Relaxed structures from a DFT study of interstitial C near the interface of SiO2 on the polar faces of 4H-SiC

They can include metastable forms and reference structures, such as a clean host or a free molecule. Learned potentials proposed many of the starting structures, and made any amorphous part.

A periodic cell (C183H16O126Si240, charge -1, net moment 1 μB), relaxed in HSE06:
565
Lattice="10.6704 11.089 0 -11.524 11.089 0 -0.8096 0.6209 25.9901" pbc="T T T"
C 4.063 4.625 0.521
C 3.619 15.714 0.508
C 3.171 7.618 0.645
C 2.733 18.708 0.636
C 0.971 5.294 0.737
C -4.952 6.853 0.709
C 6.156 6.857 0.722
C -2.832 9.02 0.721
C 8.271 9.027 0.716
C 7.535 12.131 0.745
C -6.589 12.713 0.673
C 4.504 12.716 0.66
C 0.535 16.383 0.736
C 1.887 2.377 0.779
C -1.084 3.047 0.805
C -1.913 6.062 0.81
C 0.181 8.286 0.815
C -5.798 9.811 0.8
C 5.304 9.812 0.793
C -8.782 10.557 0.779
C 2.315 10.555 0.771
C -0.68 11.199 0.771
C 10.423 11.199 0.783
C -3.564 12.128 0.75
C 1.454 13.464 0.772
C -1.515 14.133 0.801
C -4.493 14.972 0.8
C 6.6 14.975 0.784
C -2.343 17.151 0.824
C -0.248 19.373 0.821
Si 2.754 5.845 1.183
Si 3.193 13.981 1.242
Si 2.316 16.935 1.18
Si -6.228 8.079 1.339
Si 4.876 8.081 1.347
Si -4.068 10.319 1.284
Si 7.032 10.322 1.283
Si -7.894 13.979 1.25
Si -5.787 16.212 1.311
Si 5.298 16.211 1.294
Si 0.607 3.575 1.4
Si -2.364 4.316 1.395
Si -0.228 6.581 1.443
Si -3.251 7.313 1.354
Si 1.893 8.814 1.352
Si -1.122 9.497 1.382
Si -7.065 11.037 1.381
Si 4.03 11.038 1.37
Si -10.066 11.748 1.396
Si 1.024 11.744 1.387
Si -4.928 13.257 1.372
Si 6.166 13.261 1.359
Si 0.173 14.661 1.398
Si -2.788 15.401 1.407
Si -3.672 18.406 1.365
Si 1.465 19.903 1.356
Si -1.545 20.585 1.39
Si -1.894 12.448 1.51
Si 9.204 12.451 1.511
Si -0.657 17.668 1.452
C 2.752 5.839 3.134
C 2.318 16.929 3.134
C -3.226 7.314 3.237
C -6.224 8.069 3.224
C 4.878 8.069 3.229
C 1.904 8.803 3.238
C -4.066 10.311 3.205
C 7.032 10.309 3.2
C 4.033 11.033 3.247
C 6.165 13.238 3.242
C -7.903 13.984 3.176
C 3.189 13.985 3.169
C -5.796 16.197 3.211
C 5.295 16.197 3.196
C -3.649 18.405 3.247
C 1.476 19.891 3.243
C 0.618 3.606 3.274
C -2.365 4.356 3.266
C -0.222 6.569 3.294
C -1.101 9.52 3.265
C -7.063 11.033 3.258
C -10.056 11.755 3.273
C 1.037 11.755 3.267
C -1.924 12.476 3.346
C 9.174 12.475 3.343
C -4.93 13.238 3.256
C 0.188 14.695 3.276
C -2.789 15.443 3.28
C -0.651 17.657 3.304
C -1.526 20.607 3.27
Si 2.341 4.123 3.828
Si 4.449 6.337 3.834
Si -4.508 8.57 3.838
Si 6.592 8.569 3.845
Si 4.878 14.474 3.844
Si 1.909 15.212 3.83
Si 4.017 17.427 3.826
Si 0.209 1.894 3.928
Si -0.655 4.843 3.894
Si -3.665 5.592 3.854
Si 1.496 7.07 3.853
Si -1.519 7.803 3.888
Si -7.492 9.304 3.873
Si 3.605 9.305 3.869
Si 0.615 10.024 3.882
Si 8.724 10.749 3.905
Si -2.374 10.751 3.909
Si -5.354 11.517 3.876
Si 5.741 11.516 3.863
Si -8.34 12.266 3.866
Si 2.754 12.265 3.858
Si -0.22 12.982 3.931
Si -3.226 13.72 3.907
Si 7.869 13.721 3.892
Si -6.214 14.474 3.857
Si -1.082 15.93 3.907
Si -4.086 16.681 3.869
Si 1.066 18.158 3.862
Si -1.944 18.89 3.899
Si 0.191 21.113 3.887
C 2.344 4.125 5.736
C -3.659 5.597 5.744
C 4.456 6.341 5.737
C 1.493 7.073 5.745
C -4.509 8.568 5.736
C 6.593 8.563 5.744
C 4.883 14.471 5.741
C 1.91 15.214 5.742
C 4.023 17.433 5.728
C 0.2 1.898 5.798
C -0.656 4.85 5.769
C -1.515 7.808 5.768
C -7.491 9.305 5.765
C 3.607 9.304 5.759
C 0.62 10.029 5.773
C -2.374 10.76 5.79
C 8.723 10.755 5.781
C -5.354 11.512 5.768
C 5.742 11.507 5.752
C -8.34 12.262 5.764
C 2.756 12.262 5.757
C -0.228 12.987 5.805
C -3.228 13.724 5.788
C 7.868 13.722 5.769
C -6.211 14.471 5.756
C -1.084 15.939 5.786
C -4.081 16.684 5.76
C 1.062 18.162 5.758
C -1.94 18.896 5.78
C 0.195 21.119 5.777
Si 0.64 3.63 6.379
Si -2.371 4.363 6.369
Si 2.762 5.845 6.381
Si -0.217 6.58 6.366
Si -3.235 7.329 6.359
Si -6.213 8.068 6.371
Si 4.884 8.068 6.371
Si 1.907 8.798 6.385
Si -1.088 9.532 6.398
Si -4.082 10.28 6.401
Si 7.014 10.279 6.394
Si -7.06 11.029 6.396
Si 4.036 11.027 6.386
Si -10.042 11.758 6.405
Si 1.055 11.757 6.401
Si -1.945 12.491 6.405
Si 9.151 12.486 6.383
Si -4.937 13.233 6.398
Si 6.157 13.228 6.373
Si -7.911 13.981 6.39
Si 3.185 13.982 6.384
Si 0.206 14.717 6.398
Si -2.797 15.451 6.394
Si -5.791 16.197 6.378
Si 5.3 16.201 6.357
Si 2.334 16.933 6.385
Si -0.649 17.667 6.388
Si -3.656 18.414 6.378
Si 1.48 19.888 6.392
Si -1.512 20.622 6.399
C -2.366 4.362 8.243
C -5.371 5.117 8.237
C -0.212 6.586 8.238
C -3.236 7.338 8.232
C 0.646 3.632 8.253
C 2.758 5.846 8.272
C -6.21 8.069 8.262
C 4.886 8.07 8.26
C -9.189 8.802 8.279
C 1.908 8.8 8.271
C -1.085 9.539 8.277
C -4.082 10.285 8.288
C 7.014 10.287 8.279
C -7.06 11.028 8.29
C 4.036 11.026 8.278
C -10.043 11.764 8.29
C 1.056 11.761 8.284
C -1.945 12.496 8.281
C 9.151 12.485 8.252
C -4.938 13.23 8.285
C 6.154 13.221 8.252
C -7.91 13.975 8.284
C 3.188 13.979 8.277
C 0.207 14.719 8.28
C -2.793 15.452 8.271
C -5.79 16.198 8.264
C 2.333 16.935 8.278
C -0.648 17.672 8.267
C -3.654 18.42 8.256
C -1.509 20.631 8.277
Si -1.056 3.111 8.842
Si -1.934 6.121 8.817
Si 6.565 14.952 8.828
Si 1.052 5.351 8.904
Si -4.933 6.837 8.884
Si -7.906 7.571 8.914
Si 3.188 7.57 8.91
Si 0.2 8.305 8.894
Si -2.8 9.051 8.9
Si -5.787 9.789 8.923
Si 5.309 9.79 8.915
Si -8.764 10.529 8.915
Si 2.335 10.525 8.908
Si -11.759 11.273 8.903
Si -0.659 11.269 8.903
Si -3.649 12.01 8.927
Si 7.449 12.014 8.908
Si -6.638 12.748 8.949
Si 4.457 12.745 8.933
Si -9.613 13.495 8.922
Si 1.487 13.491 8.918
Si -1.502 14.217 8.903
Si -4.509 14.957 8.888
Si -7.495 15.699 8.91
Si 3.608 15.701 8.913
Si 0.629 16.442 8.916
Si -2.365 17.188 8.874
Si -5.362 17.928 8.888
Si -0.228 19.396 8.902
Si -3.224 20.146 8.894
C -1.043 3.1 10.699
C -1.935 6.127 10.662
C 6.559 14.945 10.674
C -2.367 17.192 10.742
C 1.047 5.347 10.807
C -4.93 6.838 10.777
C -7.899 7.577 10.815
C 3.191 7.574 10.81
C 0.197 8.297 10.779
C -2.8 9.05 10.791
C -5.787 9.791 10.822
C 5.311 9.794 10.814
C -8.767 10.533 10.798
C 2.336 10.526 10.79
C -11.762 11.284 10.79
C -0.657 11.274 10.781
C -3.643 12.013 10.827
C 7.454 12.024 10.812
C -9.615 13.505 10.823
C 1.492 13.497 10.809
C -1.496 14.216 10.788
C -4.512 14.953 10.759
C -7.501 15.701 10.801
C 3.616 15.702 10.815
C 0.634 16.443 10.813
C -5.364 17.934 10.772
C -0.229 19.395 10.786
C -3.223 20.158 10.774
C -6.639 12.749 10.875
C 4.459 12.745 10.857
Si -2.363 4.362 11.081
Si -2.8 15.46 11.334
Si -1.508 1.435 11.444
Si 0.604 3.627 11.449
Si -5.323 5.1 11.38
Si 2.756 5.85 11.439
Si -0.26 6.566 11.388
Si -3.214 7.305 11.381
Si -9.194 8.809 11.415
Si 1.897 8.806 11.411
Si -1.079 9.545 11.384
Si -4.077 10.283 11.441
Si 7.021 10.296 11.425
Si -10.05 11.773 11.402
Si 1.055 11.765 11.394
Si 6.182 13.263 11.44
Si 0.203 14.714 11.445
Si -5.778 16.198 11.366
Si 2.346 16.942 11.446
Si -0.67 17.664 11.402
Si -3.649 18.422 11.365
Si -1.508 20.644 11.385
Si -6.193 8.068 11.462
Si 4.896 8.074 11.453
Si -7.074 11.005 11.481
Si 4.025 11.006 11.474
Si -1.926 12.5 11.451
Si -4.91 13.25 11.476
Si -7.925 13.999 11.498
Si 3.18 13.992 11.493
C -2.354 4.345 12.803
C -1.073 9.547 13.247
C 1.063 11.767 13.239
C -2.807 15.467 13.151
C -5.783 16.198 13.21
C -3.641 18.442 13.225
C -5.273 5.09 13.255
C 2.758 5.871 13.337
C -0.29 6.534 13.284
C -3.195 7.272 13.272
C -9.207 8.812 13.286
C 1.874 8.806 13.282
C -4.078 10.281 13.325
C 7.017 10.312 13.309
C -10.046 11.775 13.255
C 0.198 14.715 13.342
C 2.374 16.96 13.345
C -0.683 17.652 13.289
C -1.504 20.659 13.251
C -1.511 1.463 13.415
C 0.563 3.63 13.398
C -6.172 8.064 13.4
C 4.907 8.076 13.388
C -7.081 10.984 13.397
C 4.025 10.991 13.395
C -1.911 12.496 13.37
C -4.894 13.256 13.401
C 6.202 13.282 13.366
C -7.941 14.021 13.457
C 3.175 14.011 13.453
Si -0.901 4.798 13.832
Si -3.455 5.443 13.779
Si -1.501 7.815 13.837
Si -4.06 16.698 13.794
Si -1.934 18.918 13.828
Si -2.737 2.889 13.86
Si -6.531 6.308 13.913
Si 4.511 6.322 13.896
Si 1.408 7.084 13.882
Si 6.647 8.573 13.937
Si -10.475 10.056 13.873
Si 0.617 10.059 13.877
Si -2.355 10.756 13.909
Si 8.73 10.788 13.912
Si -6.17 14.521 13.945
Si 4.933 14.514 13.949
Si -1.163 15.918 13.893
Si 1.019 18.183 13.888
Si 0.226 1.879 13.983
Si 2.239 4.21 14.035
Si -4.427 8.53 13.959
Si -7.534 9.224 14.035
Si 3.546 9.231 14.027
Si -5.366 11.514 13.979
Si 5.744 11.542 13.954
Si -8.362 12.245 13.957
Si 2.735 12.237 13.963
Si -0.183 12.97 13.965
Si -3.134 13.822 13.975
Si 1.852 15.287 14.017
C -2.373 4.411 15.119
H 1.254 7.153 15.329
H 0.86 18.243 15.335
O -6.287 6.168 15.538
O 4.745 6.19 15.519
O -1.555 7.944 15.464
O -10.428 10.219 15.515
O 0.651 10.232 15.516
O -2.362 10.505 15.535
O 8.736 10.526 15.539
O -2.01 19.038 15.456
O 0.424 1.659 15.642
O 1.964 4.511 15.644
O -4.095 8.551 15.584
O 6.975 8.596 15.565
O -7.76 8.939 15.649
O 3.31 8.954 15.641
O -5.507 11.531 15.584
O 5.657 11.566 15.57
O -8.58 12.126 15.583
O 2.528 12.095 15.586
O 0.046 12.78 15.592
O 5.107 14.73 15.577
O -5.996 14.763 15.562
C -1.639 15.408 15.628
O 1.596 15.587 15.629
C -2.509 14.373 15.692
Si -2.603 9.005 16.127
Si -3.052 20.108 16.108
H -2.391 4.451 16.204
Si -9.999 11.634 16.214
Si 1.072 11.661 16.212
H -1.163 15.766 16.537
Si -6.345 16.045 16.488
Si 4.774 16.011 16.509
H -0.703 1.794 17.072
Si 2.39 5.159 17.081
O 2.423 6.774 17.081
Si -7.999 8.251 17.118
Si 3.049 8.273 17.108
Si 5.799 11.866 17.137
Si 1.989 16.227 17.076
O 2.037 17.842 17.079
Si -5.341 11.845 17.162
O 7.031 12.889 17.331
O -4.277 13.011 17.323
Si -2.796 13.665 17.385
O -7.656 15.677 17.358
O 3.467 15.66 17.387
O -4.817 5.286 17.646
O -5.276 16.415 17.625
O -2.321 8.943 17.687
O 4.469 12.582 17.728
O -2.791 20.073 17.673
O -6.549 8.194 17.809
O 4.508 8.222 17.788
O -5.008 10.388 17.785
O 6.055 10.43 17.849
O -9.885 11.484 17.811
O 1.206 11.514 17.811
O -6.718 12.44 17.799
O -1.073 1.587 17.938
O -1.737 12.573 17.873
O -9.01 9.097 18.058
O 2.052 9.119 18.06
O 1.506 4.616 18.322
O -2.787 14.989 18.339
O 1.085 15.678 18.295
Si 8.188 13.274 18.391
O -2.382 3.807 18.536
Si -5.495 9.105 18.629
Si 5.561 9.095 18.627
H -2.218 12.144 18.668
O -2.568 17.632 18.706
O -2.14 6.519 18.76
Si -9.609 10.32 18.936
Si 1.454 10.351 18.935
Si -3.15 19.118 18.924
Si -2.69 8.039 18.969
O 6.763 8.099 19.023
O -4.303 8.102 19.058
Si -7.002 13.294 19.149
Si 4.126 13.327 19.128
Si -5.223 5.058 19.241
O -8.571 13.685 19.234
O 2.566 13.7 19.247
Si -5.65 16.122 19.216
O -6.091 14.584 19.351
O 5.052 14.595 19.411
Si -2.822 16.178 19.399
Si -2.407 5.106 19.511
Si 1.873 3.709 19.629
Si 1.433 14.779 19.617
H -6.278 5.957 19.698
O 0.064 10.068 19.687
O -3.291 11.909 19.734
H -6.682 17.026 19.718
O -0.35 21.107 19.657
O 7.769 12.551 19.779
O -6.225 9.623 19.954
O 4.864 9.581 19.985
O -3.891 5.25 20.139
O 2.514 10.687 20.14
O 0.089 14.048 20.121
O -4.292 16.298 20.071
O 0.501 3.032 20.162
O -8.585 10.661 20.159
O -2.034 8.652 20.293
O 4.541 12.273 20.272
O -2.512 19.744 20.254
O -6.628 12.318 20.37
O -1.728 15.918 20.549
O -1.328 4.869 20.684
Si -7.034 10.796 20.681
Si 4.054 10.79 20.656
Si -1.427 20.789 20.815
O 2.454 4.609 20.875
Si -0.971 9.716 20.888
O 1.97 15.715 20.858
Si -2.862 12.084 21.209
Si -1.008 14.612 21.192
Si -0.519 3.605 21.292
O 9.28 10.999 21.332
Si 8.259 12.257 21.282
O -1.708 10.95 21.597
O -2.083 13.506 21.587
O -1.561 2.471 21.744
O 1.099 6.642 21.77
O 0.6 17.742 21.769
O -0.138 8.954 22.057
O -0.67 20.079 22.061
Si 1.685 5.191 22.179
O -6.576 10.653 22.229
O 4.513 10.703 22.21
O 6.93 12.022 22.203
Si 1.162 16.266 22.156
O -4.146 11.981 22.277
O -0.083 15.236 22.417
O 0.43 4.18 22.492
Si 0.244 7.584 22.764
Si -0.237 18.701 22.759
Si -5.457 11.497 23.072
Si 5.629 11.528 23.059
O -1.092 6.761 23.22
O -1.562 17.876 23.234
O 2.557 5.434 23.519
O 2.043 16.501 23.507
O -6.307 12.61 23.864
O 4.811 12.653 23.853
O 0.723 18.998 24.038
O -2.267 4.457 24.134
O 1.181 7.855 24.065
O -2.713 15.55 24.139
O 3.702 14.779 24.25
O -1.34 2.029 24.342
O -6.07 5.994 24.31
O -7.171 8.196 24.287
O -4.422 8.217 24.313
O 3.947 8.192 24.297
O 2.36 10.096 24.35
O -4.964 10.612 24.332
O 6.168 10.642 24.286
O -1.779 13.118 24.321
O -7.344 14.774 24.274
O -6.442 17.083 24.335
O -4.842 19.33 24.312
O -8.729 10.119 24.355
O -2.395 10.355 24.384
O -0.007 11.246 24.358
O -11.098 11.253 24.359
O -8.899 12.683 24.402
O 2.209 12.654 24.382
O -2.811 21.464 24.366
Si -1.492 5.866 24.492
Si -1.943 16.958 24.497
Si -7.823 16.24 24.628
Si 3.214 16.245 24.6
Si -5.797 7.507 24.83
Si 5.323 7.512 24.846
Si 2.446 8.547 24.785
Si -8.668 8.564 24.774
Si 7.314 9.672 24.85
Si -7.428 13.272 24.775
Si 3.657 13.282 24.764
Si -3.795 9.655 24.855
Si -9.599 11.329 24.927
Si 1.492 11.312 24.917
Si -1.48 11.624 24.886
Si 9.632 11.628 24.911
Si -2.299 3.118 25.072
Si -2.737 14.2 25.062
O -0.092 5.641 25.32
O -0.535 16.747 25.317
O -2.52 6.766 25.372
O -4.083 13.222 25.367
O 7.024 13.226 25.361
O -2.97 17.852 25.385
H 0.999 3.008 25.675
H -0.649 8.864 25.71
H -6.634 10.448 25.698
H 4.466 10.44 25.691
H 0.559 14.096 25.669
H -5.271 15.577 25.696
H 5.817 15.582 25.679
H -1.077 19.946 25.716
